Relaxed point defects in AgPS (Pnma)

Each is one defect in a periodic cell, named by the atoms that it adds and removes. Nearby atoms may have rearranged, and its site needn't be the most stable one. Unless it was free, the lattice is the bulk crystal's, which may come from another functional.

Pd in place of one Ag atom (Ag23P24PdS24, charge +1), loosely relaxed in r2SCAN:
72
Lattice="0 0 -11.7556 -11.9916 0 0 0 10.6242 -5.8778" pbc="T T T"
S -7.854 8.006 -16.039
P -11.954 7.969 -15.443
Ag -4.223 7.974 -15.226
Ag -7.739 6.222 -14.155
Ag -7.752 9.832 -14.176
P -11.969 9.783 -14.02
P -0.01 6.212 -13.941
S -4.11 6.181 -13.324
S -4.101 9.73 -13.322
S -10.1 6.146 -13.121
S -10.106 9.718 -13.128
S -10.19 2.554 -13.005
P -6.046 2.651 -12.491
P -6.004 6.191 -12.492
P -6.002 9.74 -12.505
Ag -1.809 2.673 -12.26
Ag -1.767 6.211 -12.289
Ag -1.712 9.792 -12.333
Pd -10.221 0.822 -11.304
Ag -10.202 4.401 -11.192
Ag -10.221 7.938 -11.238
P -6.035 0.872 -11.006
P -5.977 4.419 -11.009
P -5.975 7.973 -11.02
S -1.855 0.891 -10.39
S -1.869 4.462 -10.371
S -1.845 8.01 -10.404
S -7.992 0.9 -10.259
S -7.862 4.417 -10.157
S -7.872 7.966 -10.19
P -11.872 0.928 -9.707
P -11.963 4.445 -9.55
P -11.953 7.963 -9.557
Ag -4.255 0.889 -9.369
Ag -4.216 7.976 -9.36
Ag -4.234 4.411 -9.345
Ag -7.75 2.589 -8.293
Ag -7.751 6.201 -8.276
Ag -7.756 9.746 -8.296
P -11.99 2.647 -8.121
P -0.022 6.212 -8.062
P -0.023 9.749 -8.059
S -4.108 2.644 -7.435
S -4.121 6.192 -7.443
S -4.118 9.727 -7.439
S -10.109 2.676 -7.253
S -10.117 6.253 -7.234
S -10.11 9.802 -7.219
P -6.008 2.642 -6.618
P -6.013 6.192 -6.608
P -6.018 9.723 -6.62
Ag -1.73 2.655 -6.438
Ag -1.773 6.198 -6.402
Ag -1.762 9.763 -6.393
Ag -10.251 0.881 -5.363
Ag -10.231 4.427 -5.36
Ag -10.197 8.014 -5.338
P -5.985 0.885 -5.137
P -5.991 4.415 -5.127
P -5.967 7.972 -5.131
S -1.882 0.886 -4.509
S -1.85 4.398 -4.504
S -1.862 7.945 -4.504
S -7.889 0.894 -4.322
S -7.887 4.444 -4.289
P -11.983 0.888 -3.677
P -11.958 4.441 -3.668
Ag -4.244 0.872 -3.473
Ag -4.228 4.411 -3.473
Ag -7.831 2.643 -2.387
P -0.059 2.645 -2.168
S -4.15 2.635 -1.562

Pd in place of one Ag atom (Ag23P24PdS24, charge +3), loosely relaxed in r2SCAN:
72
Lattice="0 0 -11.7556 -11.9916 0 0 0 10.6242 -5.8778" pbc="T T T"
S -7.84 8.007 -16.003
P -11.943 7.924 -15.437
Ag -4.201 7.928 -15.222
Ag -7.723 9.927 -14.22
Ag -7.786 6.191 -14.147
P -11.963 9.704 -13.984
P -0.013 6.164 -13.928
S -4.126 6.184 -13.302
S -4.098 9.7 -13.315
S -10.076 9.682 -13.153
S -10.136 6.121 -13.039
P -5.974 2.667 -12.482
P -6.032 6.208 -12.487
P -6.006 9.761 -12.508
Ag -1.677 2.604 -12.254
Ag -1.772 6.216 -12.261
Ag -1.725 9.714 -12.312
Pd -10.543 1.297 -11.39
Ag -10.248 4.153 -11.287
Ag -10.197 7.961 -11.217
P -6.032 0.897 -10.997
P -5.973 4.444 -10.99
P -5.987 7.993 -10.999
S -1.894 0.865 -10.352
S -1.837 4.417 -10.396
S -1.828 7.99 -10.358
S -7.989 0.949 -10.309
S -7.876 4.446 -10.178
S -7.872 8.01 -10.137
P -11.954 0.835 -9.621
P -11.942 4.387 -9.578
P -11.937 7.976 -9.519
Ag -4.222 7.921 -9.351
Ag -4.299 0.835 -9.311
Ag -4.215 4.433 -9.331
Ag -7.752 2.587 -8.318
Ag -7.72 6.207 -8.305
Ag -7.898 9.851 -8.22
P -11.98 2.598 -8.099
P -11.957 6.192 -8.08
P -0.098 9.779 -8.005
S -4.112 2.642 -7.453
S -4.188 9.739 -7.481
S -4.093 6.191 -7.43
S -10.109 2.644 -7.232
S -10.07 6.268 -7.246
S -10.294 9.949 -6.953
P -6.013 2.663 -6.632
P -5.998 6.202 -6.618
P -6.064 9.752 -6.61
Ag -1.74 2.652 -6.433
Ag -1.729 6.172 -6.427
Ag -1.9 9.748 -6.373
Ag -10.245 0.807 -5.376
Ag -10.213 4.444 -5.386
Ag -10.15 7.935 -5.312
P -5.97 0.896 -5.139
P -5.966 4.434 -5.135
P -5.965 7.979 -5.122
S -1.891 0.875 -4.538
S -1.862 4.397 -4.514
S -1.835 7.911 -4.525
S -7.883 0.896 -4.34
S -7.873 4.453 -4.32
P -0.004 0.86 -3.704
P -11.956 4.439 -3.715
Ag -4.238 0.935 -3.45
Ag -4.23 4.406 -3.445
Ag -7.605 2.659 -2.483
P -0.009 2.642 -2.254
S -10.037 2.59 -1.504
S -4.062 2.662 -1.518

Pd in place of one Ag atom (Ag23P24PdS24, atomic moments summing to 0.8 μB), loosely relaxed in r2SCAN:
72
Lattice="0 0 -11.7556 -11.9916 0 0 0 10.6242 -5.8778" pbc="T T T"
S -7.848 7.99 -16.038
P -11.955 7.988 -15.441
Ag -4.208 7.989 -15.25
Ag -7.744 6.186 -14.155
Ag -7.752 9.841 -14.181
P -0.003 6.221 -13.955
P -11.979 9.798 -14.017
S -4.11 6.195 -13.333
S -4.106 9.741 -13.333
S -10.099 6.154 -13.126
S -10.109 9.738 -13.13
S -10.182 2.562 -12.996
P -6.032 2.654 -12.496
P -6.003 6.193 -12.498
P -6.004 9.746 -12.512
Ag -1.794 2.628 -12.276
Ag -1.758 6.216 -12.306
Ag -1.721 9.788 -12.336
Pd -10.28 0.745 -11.281
Ag -10.186 4.405 -11.177
Ag -10.243 7.948 -11.244
P -6.034 0.886 -11.025
P -5.979 4.429 -11.013
P -5.983 7.978 -11.033
S -1.879 0.888 -10.37
S -1.856 4.452 -10.392
S -1.867 8.001 -10.41
S -7.986 0.896 -10.289
S -7.881 7.964 -10.212
S -7.851 4.426 -10.142
P -11.892 0.918 -9.688
P -11.958 4.442 -9.552
P -11.973 7.963 -9.568
Ag -4.28 0.917 -9.372
Ag -4.217 4.423 -9.37
Ag -4.232 7.995 -9.372
Ag -7.737 2.533 -8.3
Ag -7.79 6.214 -8.255
Ag -7.7 9.717 -8.316
P -11.983 2.661 -8.124
P -0.024 6.223 -8.068
P -0.01 9.763 -8.089
S -4.128 6.194 -7.46
S -4.103 2.655 -7.438
S -4.097 9.733 -7.446
S -10.096 2.708 -7.265
S -10.08 9.828 -7.295
S -10.139 6.298 -7.204
P -6.005 2.643 -6.625
P -6.017 6.197 -6.619
P -5.993 9.729 -6.621
Ag -1.718 2.665 -6.446
Ag -1.779 6.182 -6.417
Ag -1.735 9.803 -6.41
Ag -10.25 0.91 -5.37
Ag -10.246 4.445 -5.361
Ag -10.195 8.177 -5.327
P -5.983 0.894 -5.143
P -5.995 4.426 -5.142
P -5.968 7.976 -5.14
S -1.887 0.89 -4.522
S -1.859 4.397 -4.5
S -1.851 7.951 -4.528
S -7.883 0.898 -4.323
S -7.89 4.433 -4.307
P -11.986 0.896 -3.693
P -11.963 4.441 -3.668
Ag -4.242 0.893 -3.48
Ag -4.24 4.434 -3.489
Ag -7.828 2.641 -2.375
P -0.042 2.653 -2.174
S -4.139 2.654 -1.573

Pd in place of one Ag atom (Ag23P24PdS24, charge +2, atomic moments summing to 0.8 μB), relaxed in r2SCAN:
72
Lattice="0 0 -11.7556 -11.9916 0 0 0 10.6242 -5.8778" pbc="T T T"
S -7.851 7.999 -16.028
P -11.962 7.951 -15.443
Ag -4.223 7.959 -15.214
Ag -7.745 6.203 -14.158
Ag -7.759 9.846 -14.179
P -11.978 9.745 -14.01
P -0.017 6.194 -13.941
S -4.116 6.188 -13.309
S -4.111 9.724 -13.314
S -10.135 2.622 -13.097
S -10.112 6.153 -13.113
S -10.113 9.708 -13.126
P -6.033 2.665 -12.491
P -6.016 6.195 -12.485
P -6.013 9.746 -12.499
Ag -1.794 2.682 -12.27
Ag -1.766 6.205 -12.272
Ag -1.725 9.779 -12.323
Pd -10.227 1.024 -11.296
Ag -10.197 4.366 -11.22
Ag -10.214 7.921 -11.229
P -6.015 0.884 -11.007
P -5.972 4.424 -11
P -5.983 7.977 -11.003
S -1.872 0.887 -10.404
S -1.864 4.448 -10.378
S -1.836 8.01 -10.392
S -7.966 0.9 -10.262
S -7.86 4.43 -10.157
S -7.877 7.989 -10.166
P -11.912 0.879 -9.703
P -11.956 4.442 -9.565
P -11.951 7.97 -9.537
Ag -4.21 7.956 -9.359
Ag -4.269 0.876 -9.337
Ag -4.227 4.397 -9.335
Ag -7.75 2.592 -8.295
Ag -7.738 6.211 -8.284
Ag -7.837 9.783 -8.251
P -11.974 2.628 -8.139
P -0.006 6.2 -8.063
P -0.054 9.765 -8.031
S -4.146 9.722 -7.45
S -4.104 2.644 -7.427
S -4.116 6.185 -7.444
S -10.108 2.659 -7.253
S -10.099 6.241 -7.244
S -10.2 9.86 -7.071
P -6.008 2.649 -6.617
P -6.01 6.198 -6.612
P -6.039 9.732 -6.617
Ag -1.713 2.64 -6.447
Ag -1.768 6.202 -6.415
Ag -1.819 9.749 -6.386
Ag -10.258 0.867 -5.366
Ag -10.234 4.43 -5.369
Ag -10.183 7.934 -5.317
P -5.988 0.881 -5.128
P -5.98 4.422 -5.129
P -5.967 7.975 -5.125
S -1.887 0.892 -4.517
S -1.863 4.4 -4.529
S -1.866 7.936 -4.51
S -7.895 0.895 -4.32
S -7.885 4.449 -4.31
P -0.002 0.891 -3.675
P -11.971 4.438 -3.69
Ag -4.244 0.873 -3.461
Ag -4.222 4.422 -3.463
Ag -7.763 2.667 -2.423
P -0.045 2.659 -2.19
S -4.136 2.646 -1.561

Pd in place of one Ag atom (Ag47P48PdS48, charge -1), relaxed in r2SCAN:
144
Lattice="0 10.6242 11.7556 0 10.6242 -11.7556 -11.9916 10.6242 0" pbc="T T T"
S -1.875 11.501 -10.332
S -7.845 18.592 -10.155
P -11.866 22.113 -9.654
Ag -4.215 15.046 -9.362
Ag -7.75 16.809 -8.264
Ag -7.763 20.479 -8.301
P -0.011 9.771 -8.087
P -0.007 13.246 -8.108
S -4.103 13.279 -7.43
S -4.111 16.818 -7.439
S -10.103 16.814 -7.244
S -10.104 20.345 -7.243
P -5.998 13.279 -6.611
P -6.004 16.819 -6.609
P -6.021 20.372 -6.623
Ag -1.735 9.753 -6.414
Ag -1.721 13.276 -6.419
Ag -1.747 16.824 -6.411
Ag -10.249 22.14 -5.356
Ag -10.231 15.056 -5.328
Ag -10.241 18.605 -5.334
P -5.979 11.509 -5.131
P -5.981 15.048 -5.129
P -5.988 18.597 -5.137
S -1.873 7.977 -4.493
S -1.877 11.519 -4.483
S -1.87 15.054 -4.495
S -1.878 18.595 -4.496
S -7.872 11.507 -4.307
S -7.871 15.041 -4.298
S -7.877 18.582 -4.298
S -7.881 22.126 -4.304
P -11.969 15.038 -3.663
P -11.971 18.577 -3.663
P -11.968 22.124 -3.671
P -11.968 25.662 -3.663
Ag -4.232 7.969 -3.479
Ag -4.238 11.505 -3.47
Ag -4.229 15.048 -3.481
Ag -4.235 18.61 -3.481
Ag -7.725 9.721 -2.403
Ag -7.789 13.265 -2.371
Ag -7.767 16.807 -2.378
Ag -7.742 20.355 -2.383
Ag -7.742 23.888 -2.388
P 0.001 6.179 -2.184
P -0.003 9.729 -2.192
P -11.984 13.267 -2.172
P -0.004 13.273 -2.19
P -0.003 16.822 -2.185
S -4.117 6.19 -1.57
S -4.102 9.732 -1.561
S -4.116 13.281 -1.564
S -4.115 16.824 -1.57
S -4.095 20.359 -1.546
S -10.099 20.374 -1.361
S -10.097 23.937 -1.363
S -10.11 13.229 -1.326
S -10.105 16.794 -1.34
S -10.128 27.552 -1.308
P -6.01 6.194 -0.737
P -5.999 9.732 -0.733
P -6.014 13.273 -0.738
P -6.006 16.814 -0.733
P -5.993 20.357 -0.728
P -5.998 23.9 -0.73
Ag -1.732 2.569 -0.509
Ag -1.75 6.171 -0.536
Ag -1.747 9.737 -0.535
Ag -1.755 13.262 -0.539
Ag -1.754 16.83 -0.536
Ag -1.708 20.431 -0.509
Ag -10.231 18.579 0.544
Ag -10.24 22.155 0.545
Ag -10.236 25.729 0.538
Pd -10.301 11.415 0.596
Ag -10.203 14.94 0.588
Ag -10.2 29.539 0.614
P -5.966 7.966 0.749
P -6.025 11.504 0.74
P -5.976 15.039 0.747
P -5.979 25.673 0.749
P -5.974 18.584 0.75
P -5.976 22.13 0.754
S -1.867 4.418 1.376
S -1.874 7.966 1.373
S -1.9 11.502 1.391
S -1.876 15.039 1.372
S -1.864 18.585 1.378
S -7.978 11.504 1.456
S -7.852 15.038 1.606
S -7.87 18.59 1.574
S -7.875 22.132 1.576
S -7.875 25.67 1.573
P -11.966 15.042 2.217
P -11.973 18.591 2.205
P -11.988 22.138 2.202
P -11.974 25.684 2.204
P -11.967 29.238 2.226
Ag -4.219 7.97 2.405
Ag -4.283 11.512 2.396
Ag -4.225 15.055 2.398
Ag -4.208 18.597 2.396
Ag -4.22 22.137 2.399
Ag -7.761 13.135 3.456
Ag -7.749 16.823 3.49
Ag -7.749 20.36 3.49
Ag -7.749 23.9 3.494
P -0.008 6.195 3.682
P -0.011 9.741 3.682
P -0.012 13.29 3.681
P -0.008 16.831 3.682
S -4.121 9.74 4.315
S -4.122 13.278 4.314
S -4.11 16.818 4.316
S -4.107 20.36 4.322
S -10.104 13.293 4.5
S -10.103 16.823 4.51
S -10.106 20.366 4.508
S -10.109 23.9 4.509
P -6.02 13.267 5.134
P -6.003 16.82 5.144
P -6.001 20.363 5.143
Ag -1.753 9.743 5.343
Ag -1.755 13.293 5.342
Ag -1.746 16.827 5.344
Ag -10.238 15.031 6.417
Ag -10.231 18.588 6.425
Ag -10.237 22.136 6.429
P -5.985 11.506 6.625
P -5.989 15.042 6.62
P -5.98 18.589 6.622
S -1.889 11.522 7.253
S -1.876 15.063 7.262
S -7.876 15.05 7.462
S -7.872 18.579 7.451
P -11.97 18.582 8.088
P -11.98 22.13 8.082
Ag -4.237 11.502 8.286
Ag -4.235 15.038 8.269
Ag -7.8 16.813 9.397
P -11.983 20.369 9.559
S -4.105 13.278 10.2
S -10.082 20.466 10.343
